Relaxed point defects in BiCa2AsO6 (Cmc21)

Each is one defect in a periodic cell, named by the atoms that it adds and removes. Nearby atoms may have rearranged, and its site needn't be the most stable one. Unless it was free, the lattice is the bulk crystal's, which may come from another functional.

One interstitial Ca atom (As8Bi8Ca17O48, charge +2), loosely relaxed in r2SCAN:
81
Lattice="-8.872 0 5.5524 -8.872 0 -5.5524 0 -11.9262 0" pbc="T T T"
O -8.51 -4.755 -4.425
O -8.72 -7.935 -4.149
O -10.302 -0.121 -4.065
O -7.588 -11.651 -4.002
Bi -4.477 -7.086 -2.752
Ca -10.61 -4.63 -2.816
Bi -8.808 -1.07 -2.753
Bi -13.267 -7.076 -2.739
Ca -11.534 -10.764 -2.645
Ca -6.104 -10.696 -2.604
As -4.687 -2.288 -2.601
As -8.722 -8.19 -2.472
O -6.221 -3.02 -2.419
Ca -7.302 -5.05 -2.317
As -13.43 -2.22 -2.349
O -3.398 -3.193 -2.003
O -10.084 -9.031 -1.914
O -7.293 -8.869 -1.853
O -12.037 -3.037 -1.787
O -4.682 -0.835 -1.715
O -13.322 -0.629 -1.725
O -8.775 -6.692 -1.637
O -14.813 -2.874 -1.562
O -13.256 -9.771 -1.369
O -4.296 -9.794 -1.38
O -11.67 -6.099 -1.394
O -3.053 -6.111 -1.314
O -8.993 -3.821 -1.32
O -10.222 -0.129 -1.283
O -7.526 -0.021 -1.262
O -5.719 -6.092 -1.182
O -14.431 -5.846 -1.233
Bi -8.923 -10.884 0.041
Ca -1.722 -7.381 0.036
Bi -12.767 -4.967 -0.043
Bi -4.324 -4.945 0.045
Ca -15.049 -0.691 0.017
Bi -0.221 -10.794 0.113
Ca -10.415 -7.39 0.054
Ca -15.796 -7.18 0.074
As -0.279 -3.485 0.146
Ca -11.569 -1.316 0.107
Ca -2.916 -1.219 0.087
Ca -6.986 -7.365 0.164
Ca -6.291 -1.252 0.177
As -4.285 -9.847 0.31
As -13.184 -9.729 0.32
As -8.993 -3.837 0.372
O -16.928 -2.211 0.426
Ca -15.222 -3.695 0.738
O -1.834 -3.209 0.734
O -11.679 -9.173 0.873
O -2.838 -9.218 0.941
O -10.486 -3.243 0.949
O -4.431 -11.419 0.97
O -5.593 -8.998 0.994
O -14.459 -8.824 0.979
O -7.66 -2.986 1.003
O -13.335 -11.27 1.064
O -8.848 -5.39 1.075
O -13.515 -2.128 1.235
O -11.83 -6.218 1.424
O -3.007 -6.045 1.442
O -7.519 -11.84 1.509
O -8.722 -8.205 1.459
O -5.734 -5.951 1.536
O -4.654 -2.295 1.52
O -10.214 -0.071 1.492
O -14.611 -5.738 1.575
Ca -11.42 -10.59 2.811
Ca -6.178 -10.532 2.803
Ca -10.663 -4.834 2.832
Ca -7.138 -4.713 2.83
Bi -8.832 -1.015 2.906
As -8.698 -8.091 3.146
O -7.214 -8.669 3.738
O -10.043 -8.931 3.777
O -8.792 -6.532 3.854
O -9.027 -3.821 4.057
O -7.633 -11.618 4.221
O -10.34 -0.062 4.283

One interstitial Ca atom (As8Bi8Ca17O48, charge +1, atomic moments summing to 0.8 μB), loosely relaxed in r2SCAN:
81
Lattice="-8.872 0 5.5524 -8.872 0 -5.5524 0 -11.9262 0" pbc="T T T"
As -9.017 -3.561 -5.302
O -8.551 -4.973 -4.438
O -8.837 -8.007 -4.155
O -7.581 -11.708 -4.055
O -10.287 -0.086 -4.093
Bi -4.503 -7.082 -2.763
Ca -10.587 -4.729 -2.816
Bi -8.825 -1.058 -2.76
Ca -11.547 -10.727 -2.683
Ca -6.149 -10.648 -2.681
Bi -13.443 -6.973 -2.6
As -4.594 -2.287 -2.574
As -8.794 -8.145 -2.467
As -13.341 -2.165 -2.422
Ca -7.248 -4.934 -2.337
O -3.239 -3.109 -1.978
O -6.064 -2.966 -2.047
O -10.142 -8.981 -1.856
O -7.367 -8.848 -1.874
O -11.94 -2.959 -1.834
O -4.531 -0.742 -1.834
O -13.274 -0.586 -1.753
O -8.836 -6.621 -1.678
O -14.74 -2.827 -1.692
O -13.284 -9.753 -1.387
O -4.388 -9.771 -1.379
O -11.776 -6.112 -1.388
O -7.501 -11.922 -1.318
O -3.103 -6.102 -1.275
O -14.75 -5.798 -1.287
O -9.02 -3.755 -1.312
O -10.204 -0.061 -1.294
O -5.759 -6.124 -1.174
Bi -8.861 -10.841 0.019
Ca -10.524 -7.432 0.047
Ca -2.844 -1.262 0.041
Ca -15.049 -0.876 0.029
Bi -0.161 -10.82 0.054
Ca -1.846 -7.408 0.085
Ca -15.887 -7.231 0.103
Bi -4.395 -4.95 0.054
Bi -12.144 -4.646 0.092
Ca -6.209 -1.254 0.06
Ca -11.59 -1.153 0.123
Ca -7.05 -7.35 0.169
As -4.394 -9.862 0.309
As -13.243 -9.776 0.303
Ca -15.024 -4.14 0.278
As -8.921 -3.729 0.377
O -16.66 -2.458 0.645
O -1.671 -3.152 0.833
O -4.464 -11.449 0.934
O -11.784 -9.164 0.911
O -7.461 -3.033 0.899
O -13.321 -11.348 0.994
O -2.968 -9.211 0.964
O -5.745 -9.074 0.976
O -14.572 -8.963 0.975
O -8.902 -5.277 1.105
O -10.212 -2.87 1.098
O -13.486 -2.267 1.254
O -7.503 -11.877 1.449
O -4.551 -2.244 1.445
O -10.205 -11.871 1.482
O -8.816 -8.16 1.465
O -11.764 -6.188 1.538
O -3.111 -6.03 1.484
O -5.809 -5.929 1.496
O -14.728 -5.872 1.65
Ca -7.139 -4.629 2.736
Ca -6.213 -10.579 2.822
Bi -8.861 -1.036 2.818
Ca -11.52 -10.648 2.852
Ca -10.567 -4.885 2.996
As -8.833 -8.112 3.158
O -10.175 -8.964 3.77
O -7.379 -8.754 3.766
O -8.952 -6.567 3.877
O -8.908 -3.769 4.13
O -7.6 -11.741 4.214
O -10.302 -0.089 4.251

One interstitial Bi atom (As8Bi9Ca16O48, charge +5), loosely relaxed in r2SCAN:
81
Lattice="-8.872 0 5.5524 -8.872 0 -5.5524 0 -11.9262 0" pbc="T T T"
As -8.618 -3.78 -5.17
O -8.949 -5.305 -4.488
O -9.002 -8.2 -4.317
O -9.736 -2.72 -4.337
O -7.608 -0.482 -4.109
O -10.258 -11.875 -4.023
Ca -6.172 -11.185 -2.765
Ca -11.822 -10.788 -2.665
As -9.217 -8.582 -2.685
Bi -13.158 -6.999 -2.748
Ca -10.548 -4.552 -2.701
Ca -6.863 -4.569 -2.691
Bi -9.076 -1.1 -2.742
Bi -6.379 -7.808 -2.493
As -13.038 -2.155 -2.49
As -4.233 -2.174 -2.455
O -8.17 -9.88 -2.38
O -10.779 -8.768 -2.096
O -11.495 -2.61 -1.936
O -8.569 -7.248 -1.76
O -13.289 -0.598 -1.841
O -4.395 -0.597 -1.788
O -14.213 -3.116 -1.706
O -5.503 -3.035 -1.725
O -4.73 -9.754 -1.528
O -8.692 -3.497 -1.527
O -13.499 -9.716 -1.354
O -11.907 -5.819 -1.304
O -2.908 -5.715 -1.301
O -7.629 -0.487 -1.305
O -10.233 -0.058 -1.308
O -14.619 -6.076 -1.234
O -5.894 -6.137 -1.177
Ca -16.07 -7.355 -0.127
Ca -10.599 -7.268 -0.112
Bi -8.762 -10.956 0.042
Ca -14.909 -1.423 -0.032
Ca -2.607 -1.189 0.023
Bi -17.578 -10.928 0.057
Bi -13.349 -4.997 0.096
Bi -4.501 -4.856 0.069
Ca -6.075 -1.401 0.128
As -4.66 -9.626 0.191
Ca -1.728 -6.968 0.175
As -8.716 -3.724 0.197
Ca -11.496 -1.278 0.156
As -13.459 -9.802 0.329
Ca -7.258 -7.03 0.475
O -3.445 -8.54 0.629
O -8.901 -5.362 0.623
O -6.189 -9.115 0.755
O -15.907 -3.387 0.836
O -7.273 -3.216 0.938
O -10.024 -2.922 0.922
O -13.33 -11.379 0.996
O -4.399 -11.131 0.974
O -14.956 -9.251 0.977
O -12.136 -8.928 0.98
O -9.036 -8.254 1.347
O -11.683 -5.969 1.441
O -13.187 -2.266 1.413
O -4.254 -2.251 1.37
O -7.484 -0.098 1.441
O -10.201 -11.807 1.474
O -3.057 -5.73 1.509
O -14.802 -6.32 1.58
O -5.733 -5.881 1.606
Ca -6.289 -10.642 2.799
Ca -10.434 -4.505 2.788
Bi -8.913 -1.069 2.83
Ca -11.646 -10.7 2.85
Bi -12.398 -7.216 2.911
As -9.057 -8.106 3.024
Ca -6.928 -4.573 2.992
O -10.646 -8.531 3.574
O -8.802 -6.537 3.643
O -11.6 -2.693 3.694
O -7.907 -9.1 3.779
O -7.442 -0.105 4.246
O -10.164 -11.772 4.261
O -8.767 -3.671 4.257

One interstitial Bi atom (As8Bi9Ca16O48, charge +3), loosely relaxed in r2SCAN:
81
Lattice="-8.872 0 5.5524 -8.872 0 -5.5524 0 -11.9262 0" pbc="T T T"
Bi -9.038 -10.763 -5.444
O -8.612 -4.727 -4.469
O -8.671 -7.903 -4.161
O -7.541 -11.648 -4.013
O -10.257 -0.074 -4.043
Ca -10.666 -4.595 -2.887
Bi -4.493 -7.107 -2.725
Bi -13.353 -6.958 -2.732
Bi -8.775 -1.033 -2.749
Ca -11.463 -10.698 -2.643
Ca -6.064 -10.669 -2.628
As -4.69 -2.345 -2.57
As -8.648 -8.138 -2.481
As -13.458 -2.151 -2.438
Ca -7.285 -4.942 -2.313
O -3.452 -3.413 -2.151
O -6.201 -2.904 -2.011
O -9.993 -9 -1.908
O -7.194 -8.792 -1.892
O -12.136 -3.042 -1.808
O -4.476 -0.848 -1.773
O -13.308 -0.591 -1.761
O -8.736 -6.643 -1.646
O -13.205 -9.702 -1.391
O -4.275 -9.702 -1.373
O -11.688 -5.979 -1.367
O -9.069 -3.785 -1.404
O -7.496 -11.878 -1.289
O -3.05 -6.193 -1.285
O -10.21 -0.118 -1.26
O -5.706 -6.053 -1.207
O -14.742 -5.626 -1.203
Ca -15.748 -7.371 0.037
Ca -10.428 -7.433 -0.008
Bi -4.292 -4.924 -0.008
Ca -15.075 -0.765 0.026
Bi -8.901 -10.889 0.067
Ca -1.673 -7.396 0.05
Ca -6.964 -7.348 0.136
Bi -12.421 -4.736 0.105
As -0.364 -3.412 0.12
Ca -6.317 -1.313 0.057
Ca -11.649 -1.19 0.115
Ca -2.908 -1.095 0.121
As -13.123 -9.779 0.297
As -4.218 -9.763 0.322
Bi -15.252 -4.123 0.286
As -9.081 -3.843 0.274
O -17.01 -2.159 0.413
O -1.936 -3.19 0.671
O -10.672 -3.374 0.789
O -11.632 -9.218 0.879
O -2.724 -9.23 0.923
O -13.263 -11.351 0.974
O -4.425 -11.327 0.97
O -14.403 -8.922 1.015
O -8.896 -5.375 0.996
O -7.864 -2.897 0.967
O -5.44 -8.829 1.067
O -13.629 -2.227 1.26
O -8.725 -8.184 1.393
O -4.624 -2.227 1.432
O -7.468 -11.862 1.484
O -11.795 -6.227 1.454
O -3.042 -6.085 1.456
O -5.763 -5.864 1.513
O -10.184 -0.108 1.507
O -14.749 -5.812 1.591
Ca -7.237 -4.645 2.669
Ca -11.403 -10.641 2.838
Ca -6.111 -10.546 2.773
Ca -10.598 -4.967 2.917
Bi -8.757 -1.003 2.92
As -8.705 -8.091 3.081
O -7.189 -8.629 3.64
O -10.003 -8.968 3.746
O -8.856 -6.531 3.774
O -6.066 -2.736 3.77
O -9.018 -3.803 4.051
O -7.572 -11.58 4.213
O -10.274 -0.044 4.309

One interstitial Bi atom (As8Bi9Ca16O48, charge +2, atomic moments summing to 0.9 μB), relaxed in r2SCAN:
81
Lattice="-8.872 0 5.5524 -8.872 0 -5.5524 0 -11.9262 0" pbc="T T T"
As -9.045 -3.547 -5.316
O -7.903 -2.378 -4.878
O -8.688 -4.952 -4.393
O -7.553 -11.69 -4.061
O -8.837 -8.029 -4.143
O -10.258 -0.02 -4.095
Ca -10.597 -4.657 -2.89
Bi -4.471 -7.1 -2.766
Bi -8.811 -1.019 -2.766
Ca -11.51 -10.651 -2.696
Ca -6.156 -10.609 -2.685
Bi -13.327 -6.977 -2.7
As -4.548 -2.28 -2.577
As -8.802 -8.107 -2.454
As -13.348 -2.137 -2.474
Ca -7.267 -4.887 -2.388
O -6.037 -2.906 -2.044
O -10.187 -8.882 -1.847
O -7.394 -8.837 -1.842
O -14.759 -2.864 -1.822
O -11.947 -2.9 -1.844
O -4.409 -0.753 -1.81
O -13.325 -0.569 -1.794
O -8.813 -6.577 -1.681
O -13.271 -9.698 -1.395
O -4.395 -9.692 -1.386
O -11.808 -5.962 -1.375
O -9.026 -3.754 -1.353
O -10.184 -11.897 -1.307
O -7.474 -11.894 -1.321
O -3.094 -6.156 -1.275
O -14.834 -5.899 -1.331
O -5.738 -6.073 -1.248
Bi -8.821 -10.809 0.029
Bi -0.116 -10.811 0.023
Ca -15.952 -7.44 0.032
Ca -10.559 -7.377 0.033
Bi -4.358 -4.924 0.003
Ca -6.174 -1.232 0.026
Ca -1.793 -7.412 0.064
Ca -7.023 -7.347 0.114
Bi -12.038 -4.476 0.115
Ca -2.808 -1.192 0.067
Ca -11.589 -1.04 0.084
Ca -15.056 -0.924 0.056
Bi -14.923 -4.397 0.165
As -13.239 -9.762 0.295
As -4.386 -9.809 0.306
As -8.903 -3.684 0.327
O -1.746 -3.164 0.726
O -4.451 -11.404 0.908
O -11.833 -9.079 0.948
O -7.455 -3.008 0.875
O -13.272 -11.345 0.957
O -2.968 -9.152 0.975
O -14.605 -9.021 0.98
O -5.717 -9.018 1.013
O -10.251 -2.838 0.969
O -8.963 -5.217 1.088
O -13.401 -2.188 1.261
O -7.478 -11.887 1.441
O -8.827 -8.098 1.411
O -4.503 -2.226 1.4
O -10.173 -11.836 1.477
O -11.822 -6.083 1.526
O -3.066 -6.032 1.453
O -5.763 -5.931 1.475
O -14.861 -6.023 1.584
Ca -7.176 -4.643 2.652
Ca -11.541 -10.685 2.849
Ca -6.168 -10.622 2.813
Bi -8.836 -1.032 2.809
Ca -10.541 -4.918 3.042
As -8.865 -8.142 3.1
O -12.131 -3.237 3.508
O -10.226 -8.962 3.704
O -7.433 -8.838 3.7
O -8.944 -6.616 3.873
O -8.863 -3.805 4.128
O -7.566 -11.788 4.207
O -10.265 -0.075 4.242

One interstitial As atom (As9Bi8Ca16O48, charge +5), loosely relaxed in r2SCAN:
81
Lattice="-8.872 0 5.5524 -8.872 0 -5.5524 0 -11.9262 0" pbc="T T T"
As -8.71 -3.786 -5.262
O -8.817 -5.346 -4.579
O -10.047 -2.941 -4.602
O -10.339 -0.002 -4.179
O -7.507 -11.826 -4.117
O -8.834 -8.237 -4.029
As -6.066 -0.599 -3.264
Bi -9.229 -1.225 -2.898
Ca -6.588 -9.786 -2.761
Ca -11.656 -10.626 -2.747
Bi -13.221 -7.046 -2.734
Bi -4.412 -7.019 -2.69
Ca -10.474 -4.684 -2.746
Ca -7.105 -4.671 -2.609
As -12.969 -2.208 -2.517
As -9.164 -7.979 -2.384
O -4.012 -0.939 -2.21
O -11.361 -2.574 -2.089
O -10.661 -8.615 -1.888
O -6.615 -11.893 -1.771
O -9.085 -6.383 -1.798
O -5.54 -3.124 -1.844
O -13.284 -0.717 -1.754
O -14.033 -3.283 -1.642
O -10.096 -11.896 -1.358
O -4.648 -9.567 -1.401
O -7.962 -8.744 -1.436
O -13.454 -9.96 -1.302
O -5.798 -6.091 -1.278
O -3.058 -6.102 -1.299
O -11.982 -5.692 -1.266
O -8.755 -3.627 -1.348
O -14.648 -5.936 -1.233
Ca -15.125 -1.52 -0.371
Ca -2.652 -1.39 -0.066
Bi -4.396 -4.951 0.045
Ca -11.44 -1.343 0.029
Ca -1.809 -7.355 0.136
Ca -10.705 -7.177 0.104
Ca -16.15 -7.098 0.062
Bi -13.36 -4.917 0.087
Ca -6.117 -1.227 0.11
Bi -9.134 -10.655 0.169
Ca -7.219 -7.166 0.221
As -4.622 -9.735 0.298
As -8.748 -3.738 0.343
As -13.453 -9.703 0.353
O -4.585 -11.35 0.883
O -11.985 -9.086 0.932
O -14.749 -8.743 0.867
O -5.987 -9.018 1.017
O -3.238 -9.015 0.995
O -8.756 -5.321 1.018
O -16.175 -3.092 0.956
O -10.122 -2.98 0.998
O -7.338 -3.03 1.005
O -7.698 -11.868 1.24
O -13.067 -2.844 1.194
O -10.428 -11.801 1.44
O -13.666 -11.163 1.351
O -4.377 -2.286 1.38
O -9.049 -8.199 1.46
O -5.705 -6.001 1.522
O -3.006 -5.973 1.524
O -14.634 -5.779 1.489
O -11.99 -5.797 1.466
Bi -9.028 -1.106 2.672
Ca -6.322 -10.637 2.766
Ca -6.947 -4.617 2.797
Ca -11.764 -10.676 2.919
Ca -10.365 -4.887 2.895
As -12.992 -2.605 2.948
As -8.983 -8.205 3.156
O -11.641 -3.212 3.746
O -10.338 -8.982 3.846
O -7.603 -8.969 3.788
O -8.95 -6.639 3.845
O -8.639 -3.696 4.15
O -7.594 -0.103 4.115
O -10.285 -0.04 4.167
Bi -8.957 -10.827 5.383

One interstitial As atom (As9Bi8Ca16O48, charge +3), loosely relaxed in r2SCAN:
81
Lattice="-8.872 0 5.5524 -8.872 0 -5.5524 0 -11.9262 0" pbc="T T T"
As -8.943 -3.828 -5.217
O -8.944 -5.419 -4.589
O -10.305 -3.083 -4.532
O -7.564 -3.107 -4.523
O -8.871 -8.185 -4.186
O -10.189 -0.001 -4.089
O -7.143 -0.118 -3.94
Bi -13.387 -7.03 -2.701
Bi -4.505 -6.977 -2.724
Ca -10.609 -4.843 -2.673
Bi -8.852 -1.169 -2.728
Ca -11.599 -10.884 -2.613
Ca -7.109 -4.605 -2.627
As -8.84 -8.218 -2.481
As -13.256 -2.245 -2.5
As -4.433 -2.083 -2.473
Ca -6.113 -10.778 -2.253
O -10.142 -9.112 -1.856
O -7.38 -8.88 -1.888
O -11.917 -3.088 -1.876
O -3.022 -2.813 -1.861
O -8.922 -6.662 -1.768
O -5.826 -2.795 -1.81
O -4.41 -0.496 -1.821
O -13.172 -0.728 -1.709
O -13.269 -9.744 -1.559
O -4.303 -9.692 -1.375
O -11.945 -6.095 -1.271
O -14.671 -5.881 -1.3
O -5.84 -5.916 -1.269
O -3.129 -5.932 -1.287
O -8.933 -3.658 -1.348
O -10.235 -0.223 -1.317
O -7.596 -0.124 -1.195
O -15.92 -11.7 -0.981
Bi -9.04 -10.904 0.02
Bi -0.812 -10.381 0.029
Ca -15.041 -1.679 -0.016
Ca -11.51 -1.576 -0.03
Ca -2.656 -1.358 0.047
As -13.144 -9.457 0.092
Ca -10.531 -7.225 0.093
Ca -7.096 -7.228 0.067
Ca -1.731 -7.052 0.076
Ca -16.025 -7.033 0.102
Bi -13.241 -4.931 0.051
Bi -4.481 -4.863 0.089
Ca -6.222 -1.325 0.197
As -4.288 -9.786 0.305
As -8.832 -3.821 0.341
As -15.746 -10.753 0.45
O -14.1 -8.185 0.568
O -11.589 -9.349 0.725
O -2.713 -9.272 0.822
O -13.844 -10.868 0.908
O -8.884 -5.415 0.931
O -4.463 -11.33 1.011
O -5.562 -8.889 0.965
O -7.44 -3.102 0.995
O -10.129 -3.024 1.135
O -8.805 -8.247 1.408
O -4.385 -2.174 1.367
O -13.289 -2.083 1.385
O -10.39 -0.148 1.408
O -11.924 -6.012 1.487
O -3.137 -5.989 1.488
O -5.841 -5.934 1.486
O -14.664 -5.763 1.537
O -7.658 -11.91 1.6
Ca -11.643 -10.682 2.719
Ca -6.225 -10.534 2.73
Bi -9.068 -1.156 2.724
Ca -10.657 -4.715 2.882
Ca -7.156 -4.708 2.859
As -8.856 -8.122 3.093
O -5.828 -2.94 3.624
O -10.276 -8.888 3.717
O -8.926 -6.545 3.747
O -7.496 -8.844 3.808
O -10.301 -11.853 4.175
O -8.906 -3.718 4.198

One interstitial As atom (As9Bi8Ca16O48, charge +2, atomic moments summing to 0.8 μB), loosely relaxed in r2SCAN:
81
Lattice="-8.872 0 5.5524 -8.872 0 -5.5524 0 -11.9262 0" pbc="T T T"
As -8.84 -3.83 -5.235
O -8.875 -5.415 -4.587
O -7.427 -3.152 -4.572
O -10.184 -3.054 -4.538
O -8.895 -8.232 -4.191
O -7.285 -0.071 -4.134
O -10.306 -11.921 -3.994
Bi -13.289 -7.025 -2.762
Bi -4.393 -7.021 -2.73
Ca -10.57 -4.734 -2.663
Ca -7.085 -4.705 -2.686
Bi -8.882 -1.128 -2.73
Ca -6.073 -10.702 -2.572
Ca -11.664 -10.792 -2.494
As -8.874 -8.2 -2.48
As -13.208 -2.197 -2.482
As -4.412 -2.162 -2.427
O -14.595 -2.979 -1.871
O -10.245 -8.984 -1.846
O -7.475 -8.931 -1.844
O -8.89 -6.62 -1.814
O -11.813 -2.93 -1.845
O -5.799 -2.922 -1.802
O -2.997 -2.872 -1.802
O -13.225 -0.664 -1.71
O -4.446 -0.595 -1.733
O -4.347 -9.736 -1.35
O -8.832 -3.664 -1.368
O -13.388 -9.703 -1.344
O -14.644 -6.02 -1.302
O -11.931 -6.016 -1.315
O -5.782 -5.992 -1.312
O -3.072 -5.894 -1.309
O -10.187 -0.14 -1.28
O -7.516 -0.064 -1.337
Bi -8.865 -10.853 -0.003
Bi -13.274 -4.919 0.025
Bi -4.471 -4.847 0.035
Ca -14.94 -1.603 0.025
As -16.211 -10.858 0.051
Bi -1.125 -10.349 0.093
Ca -15.965 -7.211 0.105
Ca -10.583 -7.22 0.061
Ca -7.14 -7.188 0.052
Ca -1.701 -6.986 0.084
Ca -11.515 -1.362 0.09
Ca -2.625 -1.391 0.054
Ca -6.167 -1.295 0.085
As -13.266 -9.703 0.347
As -4.436 -9.686 0.335
As -8.806 -3.771 0.33
O -11.797 -9.042 0.883
O -5.862 -8.978 0.913
O -8.834 -5.363 0.943
O -3.059 -8.868 0.96
O -10.155 -3.001 1.044
O -7.424 -3.041 1.005
O -13.288 -11.261 1.061
O -4.388 -11.217 1.099
O -14.553 -8.871 1.105
O -8.852 -8.182 1.377
O -13.243 -2.213 1.433
O -4.372 -2.15 1.382
O -10.218 -0.007 1.439
O -7.526 -11.903 1.482
O -14.625 -5.925 1.48
O -11.912 -5.937 1.455
O -5.793 -5.942 1.46
O -3.087 -5.851 1.481
Ca -11.591 -10.661 2.713
Ca -6.157 -10.587 2.729
Ca -10.605 -4.67 2.835
Bi -8.915 -1.081 2.761
Ca -7.099 -4.727 2.862
As -8.865 -8.11 3.063
O -7.51 -8.901 3.726
O -10.301 -8.825 3.685
O -8.855 -6.546 3.753
O -10.281 -11.902 4.193
O -8.844 -3.732 4.179
O -7.303 -0.086 4.272

O in place of one Ca atom (As8Bi8Ca15O49, charge +2), loosely relaxed in r2SCAN:
80
Lattice="-8.872 0 5.5524 -8.872 0 -5.5524 0 -11.9262 0" pbc="T T T"
As -8.932 -3.695 -5.241
O -7.499 -3.042 -4.595
O -10.28 -2.862 -4.603
O -9.056 -5.229 -4.499
O -7.488 -11.835 -4.099
O -10.165 -11.733 -4.114
O -8.944 -8.464 -4.114
Ca -10.666 -4.611 -2.797
Bi -8.886 -1.033 -2.8
Ca -11.519 -10.581 -2.663
Ca -7.265 -4.786 -2.747
Ca -6.123 -10.692 -2.64
As -13.402 -2.199 -2.487
As -8.848 -8.238 -2.447
As -4.471 -2.258 -2.433
O -8.807 -6.62 -1.873
O -14.765 -2.996 -1.849
O -12.035 -2.963 -1.784
O -5.874 -3.015 -1.823
O -3.099 -3.022 -1.774
O -13.382 -0.645 -1.778
O -7.491 -8.975 -1.713
O -10.247 -8.879 -1.683
O -4.468 -0.686 -1.739
O -5.761 -6.074 -1.47
O -4.332 -9.621 -1.365
O -11.985 -5.939 -1.379
O -8.923 -3.733 -1.443
O -13.286 -9.707 -1.325
O -3.048 -6.153 -1.324
O -7.527 -0.082 -1.318
O -10.232 -0.034 -1.33
O -14.784 -6.006 -1.057
Bi -4.413 -4.953 -0.08
Bi -8.843 -10.856 -0.002
Bi -17.642 -10.754 0.029
Ca -7.151 -7.251 0.045
O -15.496 -6.414 0.049
Bi -12.995 -4.661 -0.021
Ca -6.279 -1.409 0.047
Ca -10.621 -7.25 0.053
Ca -1.451 -7.156 0.076
Ca -15.05 -1.286 0.102
Ca -11.618 -1.196 0.079
Ca -2.73 -1.138 0.076
As -9.041 -3.838 0.246
As -4.373 -9.664 0.338
As -13.282 -9.771 0.377
O -10.557 -3.27 0.797
O -8.913 -5.42 0.882
O -13.165 -11.381 0.986
O -4.306 -11.232 1.008
O -11.886 -8.997 1.019
O -5.785 -8.959 0.978
O -7.769 -2.998 1.021
O -3.087 -8.809 1.079
O -14.617 -9.116 1.167
O -14.823 -5.996 1.172
O -8.898 -8.222 1.331
O -3.042 -5.964 1.391
O -13.327 -2.282 1.417
O -4.475 -2.219 1.371
O -5.763 -5.955 1.502
O -12.064 -5.904 1.466
O -10.165 -0.027 1.454
O -7.479 -0.001 1.465
Bi -4.307 -7.152 2.617
Ca -11.469 -10.611 2.824
Bi -13.212 -7.22 2.825
Ca -7.263 -4.765 2.817
Bi -8.819 -1.052 2.819
Ca -6.123 -10.666 2.859
Ca -10.624 -4.763 2.871
As -8.851 -8.139 3.039
O -7.535 -9.019 3.615
O -8.882 -6.51 3.565
O -10.252 -8.818 3.76
O -10.14 -11.894 4.236
O -8.924 -3.709 4.165
O -7.496 -0.044 4.25

O in place of one Ca atom (As8Bi8Ca15O49, charge -2), loosely relaxed in r2SCAN:
80
Lattice="-8.872 0 5.5524 -8.872 0 -5.5524 0 -11.9262 0" pbc="T T T"
As -9.061 -3.679 -5.264
O -7.765 -2.759 -4.698
O -9.066 -5.178 -4.446
O -10.217 -11.826 -4.119
O -7.505 -11.841 -4.089
O -8.951 -8.326 -4.103
Bi -4.484 -7.199 -2.807
Ca -10.73 -4.607 -2.806
Bi -8.893 -1.075 -2.828
Ca -6.1 -10.765 -2.654
Ca -11.52 -10.618 -2.685
Bi -13.34 -7.003 -2.698
Ca -7.311 -4.923 -2.664
As -4.586 -2.279 -2.474
As -13.416 -2.097 -2.523
As -8.797 -8.25 -2.443
O -3.195 -3.047 -1.874
O -12.02 -2.862 -1.91
O -7.415 -9.011 -1.785
O -6.008 -2.971 -1.841
O -13.347 -0.538 -1.828
O -10.163 -8.976 -1.698
O -8.75 -6.691 -1.734
O -4.552 -0.722 -1.735
O -4.305 -9.816 -1.396
O -11.762 -6.043 -1.39
O -14.412 -5.686 -1.393
O -8.993 -3.781 -1.401
O -13.274 -9.738 -1.334
O -5.779 -6.111 -1.336
O -3.074 -6.078 -1.313
O -10.263 -0.055 -1.316
O -7.554 -0.098 -1.336
Bi -13.026 -4.715 -0.092
Bi -8.867 -10.877 -0.005
Bi -17.711 -10.742 0.019
Ca -10.573 -7.283 0.05
Bi -4.457 -4.97 -0.032
Ca -6.311 -1.408 0.023
Ca -2.799 -1.139 0.03
Ca -7.1 -7.321 0.078
Ca -1.554 -7.143 0.082
Ca -15.1 -1.223 0.051
Ca -11.621 -1.23 0.094
As -4.308 -9.745 0.299
As -9.012 -3.842 0.294
As -13.233 -9.832 0.359
O -11.787 -9.123 0.941
O -5.732 -9.036 0.89
O -2.93 -8.98 0.921
O -9.016 -5.418 0.941
O -10.42 -3.112 0.92
O -1.632 -2.966 0.859
O -13.176 -11.448 0.954
O -4.304 -11.293 1.031
O -7.638 -3.093 0.965
O -14.535 -9.164 1.189
O -4.539 -2.156 1.339
O -8.868 -8.23 1.352
O -12.053 -6.064 1.407
O -3.138 -5.954 1.437
O -14.603 -4.943 1.41
O -13.429 -2.208 1.384
O -7.467 -0.012 1.449
O -14.952 -6.379 1.467
O -5.874 -5.968 1.453
O -10.179 -0.028 1.46
Ca -11.407 -10.591 2.818
Ca -6.118 -10.647 2.803
Ca -10.701 -4.813 2.816
Bi -8.812 -1.078 2.832
Ca -7.186 -4.768 2.944
As -8.759 -8.105 3.054
O -7.341 -8.86 3.535
O -8.907 -6.494 3.585
O -5.965 -2.774 3.673
O -10.103 -8.888 3.782
O -9.022 -3.786 4.15
O -7.496 -11.873 4.213
O -10.205 -0.002 4.235
